Relaxed surfaces of Pt9Co2 (P-3m1)

Miller indices refer to the conventional cell with roughly a = 2.7 Å, c = 24.8 Å. A slab's termination, or an adsorbate's site, needn't be the most stable one. Unless it was free, the lattice is the bulk crystal's, which may come from another functional.

A (01-13) slab (10 Co and 45 Pt atoms, net moment 0.1 μB), relaxed in r2SCAN with the first 17 atoms held:
55
Lattice="2.7372 0 0 -1.3686 25.8968 0 0 0 24.7772" pbc="T T F"
Pt 1.369 7.437 10.451
Co 0 9.644 10.642
Pt 1.369 11.866 10.829
Pt 1.369 14.682 11.669
Co 0 16.904 11.856
Pt 1.369 19.111 12.047
Pt 0 21.62 12.152
Pt 1.369 24.09 12.269
Pt 1.369 0.651 12.389
Pt 0 3.109 12.508
Pt 1.369 5.579 12.625
Pt 0 8.088 12.73
Co 1.369 10.295 12.921
Pt 0 12.517 13.109
Pt 0 15.333 13.948
Co 1.369 17.555 14.135
Pt 0 19.762 14.327
Pt 1.372 13.489 7.28
Co 0.018 15.733 7.485
Pt 1.377 17.945 7.484
Pt 0.006 20.438 7.571
Pt 1.373 22.866 7.637
Pt 0.003 25.266 7.73
Pt 0.002 1.762 7.872
Pt 1.369 4.176 8.045
Pt 0 6.651 8.226
Co 1.367 9.004 8.529
Pt 0.001 11.22 8.484
Pt -0.003 14.085 9.482
Co 1.367 16.348 9.617
Pt 0.001 18.538 9.787
Pt 1.37 21.032 9.889
Pt 0.002 23.467 9.978
Pt -1.367 25.871 10.097
Pt 1.369 2.401 10.23
Pt 0 4.876 10.372
Pt 1.369 22.322 14.406
Pt 0.001 24.797 14.548
Pt 0.001 1.327 14.681
Pt 1.37 3.732 14.799
Pt 0.001 6.167 14.888
Pt 1.37 8.661 14.99
Co -0.001 10.851 15.161
Pt 1.367 13.113 15.295
Co 0 18.194 16.248
Pt 1.37 15.978 16.294
Pt 1.368 20.548 16.552
Pt 0 23.022 16.732
Pt 1.37 25.436 16.905
Pt 1.371 1.933 17.047
Pt 0.004 4.333 17.14
Pt 1.375 6.761 17.207
Pt 0.01 9.254 17.293
Co 1.389 11.465 17.293
Pt 0.005 13.71 17.498

A (0001) slab (2 Co and 9 Pt atoms), relaxed in r2SCAN:
11
Lattice="2.7372 0 0 -1.3686 2.3705 0 0 0 36.6445" pbc="T T F"
Pt 0 1.58 7.115
Co 1.369 0.79 9.186
Pt 0 0 11.263
Pt 0 1.58 13.652
Pt 1.369 0.79 15.994
Pt 0 0 18.322
Pt 0 1.58 20.651
Pt 1.369 0.79 22.993
Pt 0 0 25.382
Co 0 1.58 27.459
Pt 1.369 0.79 29.53

A (01-12) slab (10 Co and 45 Pt atoms), relaxed in r2SCAN with the first 20 atoms held:
55
Lattice="2.7372 0 0 0 25.3485 0 0 0 25.5228" pbc="T T F"
Co 1.369 10 10.836
Pt 1.369 18.859 10.759
Pt 0 21.349 11.089
Pt 0 12.197 11.223
Pt 1.369 23.798 11.427
Pt 0 0.887 11.767
Pt 1.369 3.324 12.108
Pt 0 14.925 12.312
Pt 0 5.773 12.446
Co 1.369 17.122 12.698
Pt 1.369 8.263 12.776
Pt 0 19.302 13.087
Co 0 10.444 13.165
Pt 1.369 21.792 13.418
Pt 1.369 12.64 13.551
Pt 0 24.242 13.756
Pt 1.369 1.33 14.096
Pt 0 3.767 14.436
Pt 1.369 15.369 14.641
Pt 1.369 6.217 14.774
Pt 0 0.301 7.222
Pt 1.369 2.643 7.369
Pt 0 4.955 7.728
Pt 0 14.113 7.822
Pt 1.369 7.342 8.169
Co 1.369 16.313 8.222
Pt 0 18.51 8.404
Co 0 9.576 8.727
Pt 1.369 20.957 8.71
Pt 1.369 11.773 8.828
Pt 0 23.338 8.908
Pt 1.369 0.39 9.495
Pt 0 2.859 9.777
Pt 1.369 5.295 10.128
Pt 1.369 14.498 10.079
Co 0 16.721 10.384
Pt 0 7.794 10.492
Pt 0 8.663 15.082
Co 0 17.55 15.058
Pt 1.369 19.76 15.374
Co 1.369 10.819 15.465
Pt 0 22.281 15.729
Pt 0 13.051 15.784
Pt 1.369 24.773 16.022
Pt 0 1.84 16.636
Pt 1.369 4.195 16.844
Pt 0 15.775 17.044
Pt 0 6.58 17.14
Co 1.369 17.977 17.146
Pt 1.369 9.034 17.44
Co 0 11.229 17.63
Pt 0 20.223 17.696
Pt 1.369 13.431 18.039
Pt 1.369 22.57 18.128
Pt 0 24.92 18.297

A (01-11) slab (10 Co and 45 Pt atoms, net moment 0.8 μB), relaxed in r2SCAN with the first 19 atoms held:
55
Lattice="2.7372 0 0 -1.3686 25.0138 0 0 0 25.9639" pbc="T T F"
Pt 1.369 5.027 11.111
Pt 1.369 20.661 11.21
Pt 0 7.475 11.671
Pt 1.369 14.152 11.83
Pt 0 23.068 11.774
Pt 0 0.449 12.34
Co 1.369 9.61 12.262
Co 0 16.302 12.419
Pt 1.369 2.844 12.906
Pt 0 11.761 12.851
Pt 1.369 18.437 13.009
Pt 0 5.251 13.471
Pt 0 20.886 13.57
Pt 1.369 7.7 14.031
Pt 1.369 23.293 14.134
Pt 0 14.376 14.189
Co 0 9.835 14.622
Pt 1.369 0.674 14.7
Co 1.369 16.527 14.778
Pt 1.374 13.873 7.251
Pt -0.003 0.251 7.754
Co 0.014 15.99 7.872
Co 1.351 9.387 8.035
Pt -0.01 11.52 8.043
Pt 1.362 2.561 8.131
Pt 1.373 18.144 8.288
Pt -0.01 4.831 8.689
Pt 0 20.531 8.799
Pt 1.354 7.177 9.214
Pt 1.369 22.864 9.219
Pt 0 13.984 9.559
Pt 1.368 0.178 10.035
Co 0.021 9.356 10.002
Co 1.369 16.162 10.061
Pt 1.372 11.531 10.485
Pt -0.001 2.62 10.553
Pt 0.004 18.258 10.678
Pt 1.365 11.961 15.152
Pt 0 2.975 15.303
Pt 0.003 18.683 15.336
Pt 1.368 5.376 15.792
Pt 1.369 21.123 15.923
Pt -0.002 7.907 16.339
Pt 0 23.541 16.437
Pt 1.354 14.575 16.617
Co -0.036 16.732 16.939
Co 1.369 10.02 17.064
Pt 0.001 0.803 17.301
Pt -0.006 12.207 17.445
Pt 1.369 3.078 17.75
Pt 1.374 18.873 17.712
Pt 0 5.346 18.184
Pt 0.007 21.15 18.345
Pt 1.369 7.665 18.607
Pt 1.37 23.455 18.729

A (01-12) slab (10 Co and 45 Pt atoms), relaxed in r2SCAN with the first 21 atoms held:
55
Lattice="2.7372 0 0 0 25.3485 0 0 0 25.5519" pbc="T T F"
Pt 1.369 2.437 10.788
Pt 0 14.039 10.992
Pt 0 4.887 11.126
Co 1.369 16.235 11.378
Pt 1.369 7.376 11.456
Co 0 9.557 11.845
Pt 0 18.416 11.767
Pt 1.369 20.905 12.098
Pt 1.369 11.753 12.231
Pt 0 23.355 12.436
Pt 1.369 0.443 12.776
Pt 0 2.88 13.116
Pt 1.369 14.482 13.321
Pt 1.369 5.33 13.454
Co 0 16.678 13.707
Pt 0 7.82 13.785
Pt 1.369 18.859 14.096
Co 1.369 10 14.174
Pt 0 21.349 14.426
Pt 0 12.197 14.56
Pt 1.369 23.798 14.764
Pt 0 18.448 7.223
Pt 1.369 20.74 7.403
Pt 1.369 11.034 7.621
Co 0 8.935 7.653
Pt 0 23.007 7.687
Pt 1.369 25.299 8.03
Pt 0 2.252 8.373
Pt 1.369 4.553 8.735
Pt 1.369 13.642 8.679
Pt 0 6.905 9.059
Co 0 15.815 9.058
Pt 1.369 17.988 9.458
Co 1.369 9.158 9.655
Pt 0 20.574 9.79
Pt 0 11.374 9.939
Pt 1.369 23.023 10.099
Pt 0 0.06 10.434
Pt 0 0.827 15.118
Pt 1.369 3.212 15.453
Pt 0 14.862 15.613
Pt 0 5.662 15.761
Co 1.369 17.077 15.898
Pt 1.369 8.247 16.093
Co 0 10.421 16.494
Pt 0 19.331 16.493
Pt 1.369 21.684 16.816
Pt 1.369 12.594 16.873
Pt 0 23.985 17.179
Pt 1.369 0.938 17.522
Pt 0 3.231 17.865
Pt 1.369 15.202 17.931
Co 0 17.301 17.899
Pt 1.369 5.498 18.149
Pt 0 7.79 18.329

A (01-11) slab (10 Co and 45 Pt atoms, net moment 0.4 μB), relaxed in r2SCAN with the first 19 atoms held:
55
Lattice="2.7372 0 0 -1.3686 25.0138 0 0 0 25.9159" pbc="T T F"
Pt 1.369 5.027 11.166
Pt 1.369 20.661 11.265
Pt 0 7.475 11.727
Pt 0 23.068 11.83
Pt 1.369 14.152 11.885
Co 1.369 9.61 12.317
Pt 0 0.449 12.395
Co 0 16.302 12.474
Pt 0 11.761 12.906
Pt 1.369 2.844 12.961
Pt 1.369 18.437 13.064
Pt 0 5.251 13.526
Pt 0 20.886 13.625
Pt 1.369 7.7 14.086
Pt 0 14.376 14.244
Pt 1.369 23.293 14.189
Co 0 9.835 14.677
Pt 1.369 0.674 14.755
Co 1.369 16.527 14.833
Pt 1.376 13.897 7.312
Pt 0.005 22.994 7.264
Pt 0.006 0.296 7.618
Co 0.02 16.008 7.968
Co 1.397 9.413 8.097
Pt 0.025 11.543 8.096
Pt 1.377 2.554 8.165
Pt 1.376 18.154 8.335
Pt 0.006 20.539 8.747
Pt 0.012 4.845 8.75
Pt 1.388 7.197 9.272
Pt 1.372 22.866 9.535
Pt -0.002 13.996 9.619
Pt 1.37 0.272 10.034
Co -0.011 9.36 10.062
Co 1.358 16.177 10.155
Pt 1.372 11.534 10.54
Pt 0.002 2.643 10.601
Pt -0.002 18.286 10.725
Pt 1.368 11.963 15.205
Pt -0.001 3.016 15.315
Pt 0.002 18.686 15.376
Pt 1.369 5.414 15.853
Pt 1.369 21.187 15.927
Pt 0 7.926 16.404
Pt 1.356 14.588 16.672
Pt 0.002 23.52 16.75
Co -0.026 16.745 16.992
Co 1.36 10.039 17.111
Pt 0.002 0.783 17.206
Pt -0.005 12.226 17.496
Pt 1.37 3.055 17.736
Pt 1.372 18.86 17.729
Pt 0.001 5.315 18.243
Pt 0.004 21.202 18.224
Pt 1.367 7.624 18.666

A (10-13) slab (10 Co and 45 Pt atoms), relaxed in r2SCAN:
55
Lattice="2.7372 0 0 1.3686 25.8968 0 0 0 25.3108" pbc="T T F"
Pt 1.374 0.792 7.37
Pt 2.735 5.535 7.719
Co 2.706 14.758 7.694
Pt 1.37 19.403 7.812
Pt 2.743 24.115 8.038
Pt 2.733 12.298 8.137
Pt 1.367 9.894 8.214
Pt 2.745 2.884 8.363
Pt 1.348 16.73 8.474
Pt 2.74 21.508 8.72
Co 1.369 7.323 8.906
Pt 2.74 0.105 9.582
Co 1.383 14.052 9.554
Pt 1.367 4.848 9.949
Pt 2.736 18.626 10.001
Pt 1.373 23.282 10.297
Pt 2.736 9.007 10.361
Pt 1.375 11.644 10.452
Pt 1.368 2.15 10.794
Pt 2.737 15.853 10.783
Pt 1.372 20.694 11.206
Co 2.719 6.601 11.314
Co 2.753 13.426 11.759
Pt 2.739 25.275 11.793
Pt 2.743 4.189 12.222
Pt 1.367 17.928 12.217
Pt 1.369 8.407 12.614
Pt 2.737 10.986 12.692
Pt 2.741 22.642 12.651
Pt 2.736 1.464 13.079
Pt 1.374 15.203 13.078
Co 1.385 5.966 13.544
Pt 2.74 20.011 13.51
Co 1.353 12.791 13.993
Pt 1.371 24.592 14.095
Pt 1.37 3.539 14.516
Pt 2.737 17.244 14.503
Pt 2.744 7.748 14.853
Pt 1.367 10.385 14.944
Pt 1.373 22.003 15.005
Pt 1.367 0.765 15.297
Pt 2.735 14.546 15.352
Co 2.753 5.339 15.748
Pt 1.372 19.287 15.723
Co 2.736 12.071 16.397
Pt 2.74 23.782 16.576
Pt 2.718 2.662 16.824
Pt 1.376 16.51 16.929
Pt 2.735 9.496 17.09
Pt 1.366 7.092 17.167
Pt 2.742 21.173 17.265
Pt 1.369 25.887 17.488
Co 1.339 4.632 17.608
Pt 1.366 13.858 17.583
Pt 2.742 18.598 17.936

A (10-11) slab (10 Co and 45 Pt atoms), relaxed in r2SCAN with the first 20 atoms held:
55
Lattice="2.7372 0 0 1.3686 25.0138 0 0 0 25.7198" pbc="T T F"
Pt 2.737 6.576 10.847
Co 1.369 15.329 10.886
Pt 1.369 1.796 11.186
Pt 1.369 22.095 11.53
Co 1.369 8.562 11.83
Pt 2.737 17.314 11.869
Pt 2.737 4.053 12.194
Pt 1.369 13.103 12.262
Pt 2.737 24.34 12.538
Pt 2.737 10.563 12.814
Pt 1.369 19.613 12.882
Pt 1.369 6.352 13.207
Co 2.737 15.104 13.246
Pt 2.737 1.571 13.545
Pt 2.737 21.87 13.89
Co 2.737 8.337 14.189
Pt 1.369 17.09 14.229
Pt 1.369 3.829 14.554
Pt 2.737 12.879 14.622
Pt 1.369 24.115 14.898
Pt 2.738 18.16 7.345
Pt 2.729 4.629 7.588
Co 1.343 9.173 7.633
Pt 1.365 13.654 7.64
Pt 2.733 24.981 7.936
Pt 2.719 11.241 8.044
Pt 1.367 20.357 8.149
Pt 1.357 6.828 8.382
Co 2.74 15.679 8.43
Pt 2.733 2.162 8.577
Pt 2.735 22.494 8.992
Co 2.754 8.768 9.569
Pt 1.367 17.573 9.569
Pt 1.367 4.246 9.874
Pt 2.735 13.373 9.959
Pt 1.367 24.585 10.214
Pt 1.368 10.796 10.456
Pt 2.737 19.909 10.528
Pt 1.366 10.3 15.118
Pt 2.737 19.365 15.241
Pt 2.736 6.125 15.522
Co 1.393 14.898 15.519
Pt 1.368 1.297 15.855
Pt 1.367 21.641 16.201
Co 1.372 8.018 16.68
Pt 2.727 16.879 16.691
Pt 1.353 12.467 17.033
Pt 2.738 3.369 17.051
Pt 2.734 10.06 17.439
Co 2.711 14.535 17.465
Pt 2.736 23.674 17.49
Pt 1.36 19.002 17.655
Pt 1.371 5.598 17.76
Pt 2.736 0.86 18.119
Pt 2.731 21.157 18.467

A (10-14) slab (10 Co and 45 Pt atoms, net moment 0.2 μB), relaxed in r2SCAN with the first 20 atoms held:
55
Lattice="2.7372 0 0 0 26.6454 0 0 0 25.0003" pbc="T T F"
Pt 0 13.355 10.504
Pt 1.369 20.31 10.616
Pt 0 1.053 10.893
Co 1.369 8.248 11.096
Pt 1.369 17.519 11.244
Pt 0 24.958 11.541
Pt 1.369 5.752 11.837
Co 1.369 15.023 11.985
Pt 0 22.218 12.188
Pt 1.369 2.962 12.465
Pt 0 9.916 12.577
Pt 1.369 12.512 12.72
Pt 0 19.466 12.831
Pt 1.369 0.21 13.108
Co 0 7.405 13.312
Pt 0 16.676 13.46
Pt 1.369 24.115 13.756
Pt 0 4.908 14.052
Co 0 14.18 14.2
Pt 1.369 21.375 14.403
Pt 0 0.064 7.249
Pt 1.369 7.38 7.459
Pt 0 24.028 7.823
Pt 1.369 4.687 8.049
Co 1.369 16.65 8.073
Pt 0 11.703 8.244
Pt 1.369 14.149 8.275
Pt 0 21.3 8.416
Pt 1.369 2.064 8.45
Co 0 9.104 8.791
Pt 0 18.548 8.97
Pt 1.369 25.87 9.387
Pt 0 6.598 9.658
Co 0 15.817 9.874
Pt 1.369 23.079 9.987
Pt 0 3.742 10.218
Pt 1.369 10.707 10.356
Pt 0 2.122 14.685
Pt 1.369 9.09 14.739
Pt 0 11.73 14.943
Pt 1.369 18.616 15.013
Pt 0 25.955 15.241
Co 1.369 6.625 15.405
Pt 1.369 15.814 15.647
Pt 0 23.037 16.154
Pt 1.369 3.881 16.324
Co 1.369 13.32 16.527
Pt 0 20.405 16.632
Pt 1.369 1.098 16.836
Pt 0 8.293 16.981
Pt 1.369 10.719 17.042
Co 0 5.788 17.201
Pt 0 17.794 17.204
Pt 1.369 25.031 17.34
Pt 0 15.056 17.843

A (10-11) slab (10 Co and 45 Pt atoms), relaxed in r2SCAN with the first 21 atoms held:
55
Lattice="2.7372 0 0 1.3686 25.0138 0 0 0 25.674" pbc="T T F"
Pt 2.737 10.563 10.753
Pt 1.369 19.613 10.821
Pt 1.369 6.352 11.146
Co 2.737 15.104 11.186
Pt 2.737 1.571 11.485
Pt 2.737 21.87 11.83
Co 2.737 8.337 12.129
Pt 1.369 17.09 12.168
Pt 1.369 3.829 12.493
Pt 2.737 12.879 12.561
Pt 1.369 24.115 12.837
Pt 1.369 10.338 13.113
Pt 2.737 19.388 13.181
Pt 2.737 6.127 13.506
Co 1.369 14.88 13.545
Pt 1.369 1.346 13.844
Pt 1.369 21.646 14.189
Co 1.369 8.112 14.489
Pt 2.737 16.865 14.528
Pt 2.737 3.604 14.853
Pt 1.369 12.654 14.921
Pt 2.741 22.639 7.294
Pt 1.366 17.869 7.622
Pt 1.375 4.361 7.886
Co 2.761 8.906 7.905
Pt 2.741 13.384 7.936
Pt 1.374 24.823 7.998
Pt 1.385 10.973 8.341
Pt 2.737 20.093 8.348
Pt 2.746 6.573 8.687
Co 1.367 15.425 8.697
Pt 1.375 1.9 8.911
Pt 1.37 22.174 9.548
Co 1.349 8.538 9.847
Pt 2.738 17.317 9.853
Pt 2.739 4.02 10.176
Pt 1.371 13.14 10.257
Pt 2.738 24.436 10.438
Pt 2.738 23.795 15.236
Pt 2.739 10.077 15.417
Pt 1.37 19.197 15.498
Pt 1.37 5.9 15.821
Co 2.718 14.679 15.828
Pt 2.738 1.043 16.126
Pt 2.744 21.317 16.763
Co 2.736 7.792 16.976
Pt 1.378 16.645 16.987
Pt 1.369 3.124 17.326
Pt 2.753 12.244 17.333
Pt 1.373 9.834 17.738
Pt 1.374 23.408 17.676
Co 1.393 14.311 17.77
Pt 2.743 18.856 17.789
Pt 2.735 5.348 18.052
Pt 1.373 0.578 18.38
